Relaxed structures: Fm-3m Co2MnSi(110) on Fm-3m Co2MnAl(110)

1 cell of Co2MnSi(110) on 1 of Co2MnAl(110), with [1-10] along [1-10]; the film is strained by +1.3% and +1.3% in the plane and −1.4% along its normal. The learned potential PET-MAD placed the film on the substrate, for up to three pairs of terminations. DFT then relaxed up to 6 Å on each side of the interface, with the rest of the substrate held and the rest of the film rigid, and the same atoms of each slab alone.

The interface (6 Al, 24 Co, 12 Mn and 6 Si atoms), relaxed in r2SCAN+rVV10:
48
Lattice="3.992 0 0 0 5.6456 0 0 0 35.84" pbc="T T F"
Al 1.996 0 7.094
Co 0 1.411 7.094
Mn 1.996 2.823 7.094
Co 0 4.234 7.094
Mn 0 0 9.09
Co 1.996 1.411 9.09
Al 0 2.823 9.09
Co 1.996 4.234 9.09
Al 1.996 0 11.086
Co 0 1.411 11.086
Mn 1.996 2.823 11.086
Co 0 4.234 11.086
Mn 3.986 0 13.079
Co 1.99 1.407 13.091
Al 3.986 2.824 13.076
Co 1.99 4.241 13.09
Al 1.983 0.004 15.095
Co 3.98 1.407 15.072
Mn 1.982 2.826 15.095
Co 3.979 4.238 15.081
Al 3.972 2.812 17.006
Mn 3.973 5.641 17.048
Co 1.977 1.419 17.204
Co 1.977 4.245 17.205
Co 1.977 2.886 19.135
Co 1.979 0.022 19.161
Mn 3.976 1.458 19.223
Si 3.973 4.322 19.292
Co 3.967 0.055 21.189
Si 1.972 1.463 21.175
Co 3.968 2.874 21.168
Mn 1.972 4.282 21.172
Co 1.965 0.06 23.13
Mn 3.962 1.468 23.137
Co 1.965 2.87 23.129
Si 3.962 4.287 23.14
Co 3.96 0.055 25.089
Si 1.964 1.466 25.089
Co 3.96 2.878 25.089
Mn 1.964 4.289 25.089
Co 1.964 0.055 27.031
Mn 3.96 1.466 27.031
Co 1.964 2.878 27.031
Si 3.96 4.289 27.031
Co 3.96 0.055 28.973
Si 1.964 1.466 28.973
Co 3.96 2.878 28.973
Mn 1.964 4.289 28.973

The strained slab of Fm-3m Co2MnSi(110) alone (12 Co, 6 Mn and 6 Si atoms), relaxed in r2SCAN+rVV10:
24
Lattice="3.992 0 0 0 5.6456 0 0 0 23.04" pbc="T T F"
Mn 3.529 1.374 6.561
Co 1.533 2.864 6.644
Co 1.533 5.529 6.644
Si 3.529 4.196 6.716
Si 1.533 1.373 8.533
Co 3.529 2.773 8.596
Mn 1.533 4.196 8.601
Co 3.529 5.62 8.596
Mn 3.529 1.373 10.544
Co 1.533 2.771 10.537
Si 3.529 4.196 10.534
Co 1.533 5.621 10.537
Si 1.533 1.373 12.491
Co 3.529 2.785 12.491
Mn 1.533 4.196 12.491
Co 3.529 5.608 12.491
Mn 3.529 1.373 14.433
Co 1.533 2.785 14.433
Si 3.529 4.196 14.433
Co 1.533 5.608 14.433
Si 1.533 1.373 16.375
Co 3.529 2.785 16.375
Mn 1.533 4.196 16.375
Co 3.529 5.608 16.375
